Relaxed surfaces of SiAs2Se4 (P42/m)

Miller indices refer to the conventional cell with roughly a = 5.8 Å, c = 12.5 Å. A slab's termination, or an adsorbate's site, needn't be the most stable one. Unless it was free, the lattice is the bulk crystal's, which may come from another functional.

A (100) slab (8 As, 16 Se and 4 Si atoms), relaxed in r2SCAN+rVV10 with the first 10 atoms held:
28
Lattice="5.7603 0 0 0 12.2938 0 0 0 23.0093" pbc="T T F"
Se 4.4 4.347 9.95
Se 4.4 7.947 9.95
Se 1.325 1.8 9.985
Se 1.325 10.494 9.985
As 0.208 6.147 10.299
As 5.552 6.147 12.71
Se 4.435 1.8 13.025
Se 4.435 10.494 13.025
Se 1.36 4.347 13.06
Se 1.36 7.947 13.06
Se 1.329 4.31 7.23
Se 1.329 7.984 7.23
Se 4.44 1.794 7.277
Se 4.44 10.5 7.277
As 5.617 6.147 7.715
As 1.675 0 8.427
Si 0.024 3.057 8.61
Si 0.024 9.237 8.61
As 4.085 0 8.841
As 1.675 0 14.168
Si 5.736 3.057 14.4
Si 5.736 9.237 14.4
As 4.085 0 14.582
As 0.144 6.147 15.294
Se 1.321 1.794 15.732
Se 1.321 10.5 15.732
Se 4.431 4.31 15.779
Se 4.431 7.984 15.779

A (120) slab (16 As, 32 Se and 8 Si atoms), relaxed in r2SCAN+rVV10 with the first 24 atoms held:
56
Lattice="12.2938 0 0 0 12.8804 0 0 0 25.2153" pbc="T T F"
Se 4.347 10.928 10.537
Se 7.947 10.928 10.537
Se 1.8 4.37 10.696
Se 10.494 4.37 10.696
Si 3.073 2.576 11.32
Si 9.22 2.576 11.32
Se 1.8 0.783 11.943
Se 10.494 0.783 11.943
Se 4.347 7.104 12.102
Se 7.947 7.104 12.102
As 0 3.981 12.255
As 6.147 8.663 12.491
As 6.147 1.641 12.724
As 0 6.324 12.961
Se 4.347 3.2 13.113
Se 7.947 3.2 13.113
Se 1.8 9.522 13.272
Se 10.494 9.522 13.272
Si 3.073 7.728 13.896
Si 9.22 7.728 13.896
Se 1.8 5.935 14.52
Se 10.494 5.935 14.52
Se 4.347 12.257 14.678
Se 7.947 12.257 14.678
Se 4.299 9.574 6.974
Se 7.994 9.574 6.974
As 6.147 10.969 7.662
As 0 9.2 8.103
Se 1.817 12.012 8.097
Se 10.477 12.012 8.097
Si 3.053 10.223 8.787
Si 9.24 10.223 8.787
Se 1.81 8.405 9.419
Se 10.484 8.405 9.419
Se 4.308 2.008 9.492
Se 7.986 2.008 9.492
As 0 11.577 9.616
As 6.147 9.597 9.678
As 0 1.132 10.39
As 6.147 3.053 10.634
As 6.147 7.251 14.581
As 0 9.173 14.825
As 6.147 0.707 15.537
As 0 11.608 15.599
Se 4.308 8.297 15.723
Se 7.986 8.297 15.723
Se 1.81 1.899 15.796
Se 10.484 1.899 15.796
Si 3.053 0.081 16.428
Si 9.24 0.081 16.428
As 0 1.104 17.112
Se 1.817 11.172 17.118
Se 10.477 11.172 17.118
As 6.147 12.216 17.553
Se 4.299 0.731 18.242
Se 7.994 0.731 18.242

A (111) slab (12 As, 24 Se and 6 Si atoms), relaxed in r2SCAN+rVV10 with the first 16 atoms held:
42
Lattice="8.1463 0 0 4.0731 12.951 0 0 0 27.9718" pbc="T T F"
As 7.109 2.854 11.383
As 5.11 2.411 12.722
As 9.477 8.782 13.037
Si 8.146 12.025 13.019
Se 8.122 6.802 13.289
Se 2.174 0.291 13.396
Se 5.972 0.275 13.443
Se 4.098 6.715 13.551
Se 8.122 10.22 14.421
Se 2.174 3.709 14.529
Se 5.972 3.693 14.575
Se 4.098 10.133 14.683
As 2.742 8.153 14.935
Si 4.073 4.909 14.953
As 3.036 1.573 15.25
As 1.037 1.13 16.589
Se 4.811 11.553 8.058
As 8.86 3.401 9.399
Se 6.462 1.266 9.592
Se 8.015 8.012 9.647
As 4.625 9.809 9.713
Si 0.256 0.041 9.763
Se 2.039 1.495 9.919
Se 1.899 5.066 10.631
Se 6.216 4.998 10.676
Se 8.043 11.431 10.796
Si 8.117 6.234 11.073
As 6.701 9.463 11.058
Se 3.989 11.41 11.391
Se 8.231 5.525 16.58
As 5.518 7.472 16.914
Si 4.102 10.701 16.898
Se 4.177 5.504 17.175
Se 6.004 11.936 17.295
Se 10.321 11.868 17.34
Se 6.107 2.489 18.053
Si 7.89 3.942 18.209
As 7.595 7.126 18.259
Se 4.205 8.922 18.325
Se 1.685 2.718 18.38
As 7.432 0.582 18.573
Se 7.408 5.382 19.914

A (201) slab (16 As, 32 Se and 8 Si atoms), relaxed in r2SCAN+rVV10 with the first 26 atoms held:
56
Lattice="5.7603 0 0 0 25.2533 0 0 0 26.8762" pbc="T T F"
Se 4.435 24.689 11.122
Si 0 19.633 11.335
Se 4.4 14.586 11.514
Se 1.36 1.906 11.737
As 5.552 3.739 11.808
As 1.675 22.673 11.833
As 4.086 22.578 12.239
As 0.208 16.259 12.264
Se 4.4 18.091 12.335
Se 1.36 5.412 12.558
Si 0 0.365 12.737
Se 1.325 20.562 12.95
Se 4.435 7.899 13.105
Se 1.325 24.068 13.771
Se 4.435 11.405 13.927
Si 0 6.349 14.139
Se 4.4 1.302 14.318
Se 1.36 13.876 14.541
As 1.675 9.389 14.638
As 5.552 15.709 14.612
As 4.086 9.294 15.043
As 0.208 2.975 15.068
Se 4.4 4.808 15.139
Se 1.36 17.382 15.363
Si 0 12.334 15.541
Se 1.325 7.279 15.754
Se 0.494 5.862 7.293
Se 4.385 9.186 7.353
Se 4.456 12.704 8.346
Si 5.493 7.591 8.51
As 1.645 10.668 8.962
Se 1.394 15.102 8.953
As 4.066 10.549 9.334
As 5.649 16.802 9.745
Se 1.317 18.738 9.702
As 0.625 5.262 9.811
Se 1.321 8.523 9.955
Si 0.051 13.565 9.973
Se 4.282 6.397 10.072
Se 4.435 21.182 10.315
Se 1.308 11.957 10.987
Se 4.453 20.011 15.889
Se 1.325 10.786 16.561
Se 1.478 0.317 16.804
Si 5.709 18.402 16.903
Se 4.439 23.445 16.921
As 5.135 1.452 17.065
As 0.111 15.166 17.131
Se 4.443 13.229 17.175
As 1.694 21.418 17.542
Se 4.366 16.866 17.923
As 4.115 21.3 17.914
Si 0.268 24.376 18.366
Se 1.304 19.263 18.531
Se 1.375 22.781 19.523
Se 5.266 0.852 19.583
